Relaxed surfaces of SCoO4Ba4 (P3m1)

Miller indices refer to the conventional cell with roughly a = 3.9 Å, c = 15.8 Å. A slab's termination, or an adsorbate's site, needn't be the most stable one. Unless it was free, the lattice is the bulk crystal's, which may come from another functional.

A (01-13) slab (32 Ba, 8 Co, 32 O and 8 S atoms), relaxed in r2SCAN with the first 22 atoms held:
80
Lattice="7.939 0 0 1.9848 18.6539 0 0 0 27.2581" pbc="T T F"
O 3.97 2.873 11.769
O 7.939 2.873 11.769
Co 1.985 6.287 13.629
Co 5.954 6.287 13.629
Ba 1.985 10.079 13.863
Ba 5.954 10.079 13.863
Ba 1.985 14.002 14.011
Ba 5.954 14.002 14.011
O 3.97 11.81 14.09
O 7.939 11.81 14.09
S 3.97 7.542 14.172
S 7.939 7.542 14.172
O 3.97 15.729 14.24
O 7.939 15.729 14.24
Ba 1.985 17.923 14.159
Ba 5.954 17.923 14.159
Ba 3.97 3.195 14.305
Ba 7.939 3.195 14.305
O 1.985 0.996 14.389
O 5.954 0.996 14.389
O 1.985 4.774 14.633
O 5.954 4.774 14.633
Ba 5.959 6.326 8.127
Ba 1.996 6.127 8.233
Ba 1.99 10.088 8.429
Co 5.974 2.668 8.519
S 4.086 3.89 8.521
S 7.838 3.892 8.535
O 3.937 7.94 8.512
O 7.989 7.939 8.508
Ba 5.952 10.153 8.45
Ba 1.908 17.828 8.523
Ba 6.027 17.841 8.528
Ba 1.977 13.972 8.558
Ba 5.958 13.993 8.561
O 7.94 11.744 8.659
O 3.974 11.752 8.668
O 3.963 15.514 8.72
O 5.955 0.902 8.777
O 7.94 15.626 8.753
O 1.98 0.117 9.015
Co 4.025 4.413 10.81
Co 7.89 4.413 10.806
Ba 7.953 8.13 11.046
Ba 1.984 1.418 11.083
Ba 3.967 8.149 11.052
O 5.966 9.901 11.136
O 1.984 9.906 11.156
Ba 3.966 12.128 11.216
Ba 7.943 12.056 11.214
O 1.967 13.789 11.211
O 5.973 13.787 11.211
Ba 3.967 16.208 11.191
S 1.991 5.638 11.334
Ba 7.939 15.949 11.342
Ba 5.956 1.212 11.438
S 5.962 5.686 11.351
O 6.072 17.736 11.357
O 9.804 17.735 11.363
Co 7.855 8.147 16.442
Co 4.028 8.185 16.441
O 1.997 13.662 16.624
O 5.973 13.693 16.63
Ba 3.995 12.066 16.755
Ba 7.939 12.076 16.76
Ba 3.959 15.82 16.818
Ba 7.927 15.931 16.807
O 2.043 17.615 16.776
O 5.886 17.614 16.775
Ba 1.997 0.897 16.925
S 5.964 9.346 16.926
S 2.019 9.523 16.938
Ba 5.96 1.154 16.979
O 4.054 2.943 17.015
O 7.828 2.971 17.014
Ba 5.943 5.041 17.145
Ba 1.975 4.495 17.21
O 8.211 6.643 17.563
O 3.599 6.75 17.57
Co 1.914 7.428 17.707

A (01-13) slab (32 Ba, 8 Co, 32 O and 8 S atoms), relaxed in r2SCAN with the first 40 atoms held:
80
Lattice="7.939 0 0 1.9848 18.6539 0 0 0 25.3976" pbc="T T F"
Co 3.97 4.386 10.765
Co 7.939 4.386 10.765
Ba 3.97 8.178 10.999
Ba 7.939 8.178 10.999
Ba 3.97 12.101 11.146
Ba 7.939 12.101 11.146
O 1.985 9.91 11.225
O 5.954 9.91 11.225
S 1.985 5.641 11.307
S 5.954 5.641 11.307
Ba 3.97 16.023 11.295
Ba 7.939 16.023 11.295
Ba 1.985 1.295 11.441
Ba 5.954 1.295 11.441
O 1.985 13.829 11.376
O 5.954 13.829 11.376
O 1.985 17.75 11.524
O 5.954 17.75 11.524
O 3.97 2.873 11.769
O 7.939 2.873 11.769
Co 1.985 6.287 13.629
Co 5.954 6.287 13.629
Ba 1.985 10.079 13.863
Ba 5.954 10.079 13.863
Ba 1.985 14.002 14.011
Ba 5.954 14.002 14.011
O 3.97 11.81 14.09
O 7.939 11.81 14.09
S 3.97 7.542 14.172
S 7.939 7.542 14.172
O 3.97 15.729 14.24
O 7.939 15.729 14.24
Ba 1.985 17.923 14.159
Ba 5.954 17.923 14.159
Ba 3.97 3.195 14.305
Ba 7.939 3.195 14.305
O 1.985 0.996 14.389
O 5.954 0.996 14.389
O 1.985 4.774 14.633
O 5.954 4.774 14.633
Ba 2.035 6.202 8.214
Ba 6.005 6.202 8.214
Co 2.11 2.596 8.418
Co 6.08 2.596 8.418
S 4.036 3.797 8.444
S 8.006 3.797 8.444
O 4.014 8.022 8.431
O 7.984 8.022 8.431
Ba 1.974 10.127 8.383
Ba 5.943 10.127 8.383
Ba 1.992 14.047 8.548
Ba 5.961 14.047 8.548
O 3.975 11.847 8.578
O 7.945 11.847 8.578
Ba 1.958 17.948 8.642
Ba 5.927 17.948 8.642
O 3.976 15.701 8.711
O 7.946 15.701 8.711
O 1.951 0.792 8.789
O 5.921 0.792 8.789
Co 3.985 8.081 16.546
Co 7.955 8.081 16.546
O 1.986 13.617 16.631
O 5.955 13.617 16.631
Ba 3.97 12.023 16.769
Ba 7.94 12.023 16.769
Ba 3.969 15.876 16.832
Ba 7.938 15.876 16.832
O 1.985 17.564 16.765
O 5.954 17.564 16.765
S 1.988 9.306 16.891
S 5.957 9.306 16.891
Ba 1.986 1.08 16.975
Ba 5.956 1.08 16.975
O 3.971 2.854 16.957
O 7.941 2.854 16.957
Ba 1.979 4.897 17.202
Ba 5.949 4.897 17.202
O 3.967 6.542 17.342
O 7.937 6.542 17.342

A (01-12) slab (64 Ba, 16 Co, 64 O and 16 S atoms), relaxed in r2SCAN with the first 56 atoms held:
160
Lattice="7.939 0 0 -3.9695 33.9928 0 0 0 28.3755" pbc="T T F"
O 0 1.299 12.438
O 3.97 1.299 12.438
O 0 18.296 12.438
O 3.97 18.296 12.438
S 1.985 4.105 12.45
S 5.954 4.105 12.45
S -1.985 21.102 12.45
S 1.985 21.102 12.45
Ba 0 6.658 12.574
Ba 3.97 6.658 12.574
Ba 0 23.655 12.574
Ba 3.97 23.655 12.574
O 1.985 8.327 13.089
O 5.954 8.327 13.089
O -1.985 25.323 13.089
O 1.985 25.323 13.089
Ba 0 10.5 13.38
Ba 3.97 10.5 13.38
Ba 0 27.497 13.38
Ba 3.97 27.497 13.38
O 1.985 12.164 13.897
O 5.954 12.164 13.897
O -1.985 29.161 13.897
O 1.985 29.161 13.897
Ba 0 14.341 14.188
Ba 3.97 14.341 14.188
Ba 0 31.337 14.188
Ba 3.97 31.337 14.188
O 1.985 16.004 14.705
O 5.954 16.004 14.705
O -1.985 33 14.705
O 1.985 33 14.705
Co 1.985 4.351 14.848
Co 5.954 4.351 14.848
Co -1.985 21.347 14.848
Co 1.985 21.347 14.848
Ba 0 1.189 14.993
Ba 3.97 1.189 14.993
Ba 0 18.186 14.993
Ba 3.97 18.186 14.993
O 1.985 2.69 15.582
O 5.954 2.69 15.582
S 0 5.496 15.594
S 3.97 5.496 15.594
O -1.985 19.686 15.582
O 1.985 19.686 15.582
S 0 22.493 15.594
S 3.97 22.493 15.594
Ba 1.985 8.049 15.718
Ba 5.954 8.049 15.718
Ba -1.985 25.045 15.718
Ba 1.985 25.045 15.718
O 0 9.717 16.233
O 3.97 9.717 16.233
O 0 26.714 16.233
O 3.97 26.714 16.233
Ba 0.026 11.924 8.009
Ba -0.021 28.92 8.009
O 1.688 13.485 8.599
O 6.31 13.48 8.593
O -1.685 30.48 8.6
O 1.633 30.477 8.59
Ba 3.971 15.084 8.673
Ba 3.97 32.08 8.672
Ba 0.037 15.534 8.837
Ba -0.033 32.531 8.836
Co 2.044 1.64 9.093
Co 1.928 18.636 9.097
Co 6.045 1.657 9.191
O 2.211 16.834 9.228
O 5.804 16.887 9.243
Co -2.074 18.654 9.191
O -2.209 33.83 9.226
O 2.138 33.883 9.243
S 0.046 2.82 9.337
S 4.011 2.781 9.316
S -0.039 19.778 9.314
S 3.926 19.815 9.339
Ba 2.017 5.169 9.495
Ba 5.989 5.271 9.458
Ba 1.951 22.166 9.494
Ba -2.015 22.268 9.458
O 0.022 6.879 10.013
O 4.009 6.903 9.998
O -0.036 23.868 10.012
O 3.952 23.907 9.998
Ba 2.014 8.996 10.327
Ba 5.915 9.026 10.338
Ba -2.021 26.023 10.341
Ba 2.019 25.991 10.325
O 0.011 10.7 10.436
O -0.007 27.697 10.437
O 3.964 10.508 10.841
O 3.953 27.504 10.841
Ba 2.006 12.927 11.078
Ba 5.963 12.927 11.064
Ba -1.997 29.937 11.082
Ba 1.985 29.91 11.06
O 3.991 14.557 11.343
O 3.951 31.553 11.345
O 0.004 14.645 11.509
O -0.001 31.642 11.507
Co -0.001 2.976 11.705
Co 3.976 2.966 11.725
Co -0.006 19.962 11.724
Co 3.971 19.972 11.705
Ba 2.007 16.807 11.844
Ba -2.007 33.808 11.842
Ba 5.938 16.772 11.906
Ba 2.001 33.765 11.905
Ba 1.961 11.89 16.576
Ba 5.981 11.889 16.575
Ba -1.954 28.888 16.572
Ba 1.953 28.887 16.572
O 3.972 13.543 16.875
O 3.969 30.535 16.879
O 0 13.69 17.166
O 0.001 30.691 17.156
Ba 1.932 15.762 17.397
Ba 6.002 15.759 17.4
Ba -1.93 32.758 17.399
Ba 1.934 32.756 17.402
O 3.972 0.579 17.566
O -0.003 17.571 17.565
Co 3.978 5.676 17.991
Co -0.008 22.675 17.993
Co 0.008 5.685 18.059
Co 3.961 22.68 18.059
O 0.002 0.402 18.222
Ba 5.878 2.545 18.16
Ba 2.059 2.551 18.158
O 3.967 17.397 18.22
Ba -1.909 19.542 18.16
Ba 1.91 19.548 18.158
O 0 4.057 18.606
S 1.952 6.81 18.579
S 5.993 6.812 18.578
O 3.969 21.052 18.609
S -2.017 23.808 18.58
S 2.01 23.806 18.581
O 3.973 4.029 18.688
O -0.004 21.024 18.685
Ba 3.971 9.332 18.887
Ba -0.001 26.445 18.95
Ba 3.968 26.367 18.886
Ba 0.001 9.477 18.952
O 2.016 11.01 19.051
O 5.926 11.011 19.052
O -1.983 28.017 19.052
O 1.98 28.019 19.053
Ba 3.97 12.925 19.535
Ba 3.97 29.928 19.53
Ba -0.001 13.466 19.724
Ba 0.002 30.435 19.715
O 2.242 14.777 19.865
O 5.695 14.779 19.866
O -2.245 31.77 19.861
O 2.248 31.772 19.862
Ba 3.966 16.421 20.485
Ba 3.973 33.416 20.486
